Relaxed crystal structures

Ti5Re24 (I-43m), relaxed in r2SCAN:
{"group": "I-43m", "cell": {"a": 9.596}, "sites": [["Ti", "2a", 0, 0, 0], ["Ti", "8c", 0.1839, 0.1839, 0.1839], ["Re", "24g", 0.0913, 0.0913, 0.7157], ["Re", "24g", 0.1408, 0.1408, 0.4589]]}

Ti5Re11 (Pm-3m), relaxed in r2SCAN:
{"group": "Pm-3m", "cell": {"a": 6.193}, "sites": [["Ti", "1a", 0, 0, 0], ["Ti", "1b", 0.5, 0.5, 0.5], ["Ti", "3c", 0, 0.5, 0.5], ["Re", "3d", 0.5, 0, 0], ["Re", "8g", 0.2487, 0.2487, 0.2487]]}

Ti5WRe6 (Immm), relaxed in r2SCAN:
{"group": "Immm", "cell": {"a": 4.397, "b": 6.217, "c": 13.186}, "sites": [["Ti", "2a", 0, 0, 0], ["Ti", "4i", 0, 0, 0.3322], ["Ti", "4j", 0.5, 0, 0.1667], ["W", "2d", 0.5, 0, 0.5], ["Re", "4h", 0, 0.2481, 0.5], ["Re", "8l", 0, 0.251, 0.1656]]}

TiTa4Re11 (Pm-3m), relaxed in r2SCAN:
{"group": "Pm-3m", "cell": {"a": 6.281}, "sites": [["Ti", "1a", 0, 0, 0], ["Ta", "3d", 0.5, 0, 0], ["Ta", "1b", 0.5, 0.5, 0.5], ["Re", "3c", 0, 0.5, 0.5], ["Re", "8g", 0.2495, 0.2495, 0.2495]]}

TiWRe2 (Fm-3m), relaxed in LDA:
{"group": "Fm-3m", "cell": {"a": 6.16}, "sites": [["Ti", "4a", 0, 0, 0], ["W", "4b", 0.5, 0.5, 0.5], ["Re", "8c", 0.25, 0.25, 0.25]]}
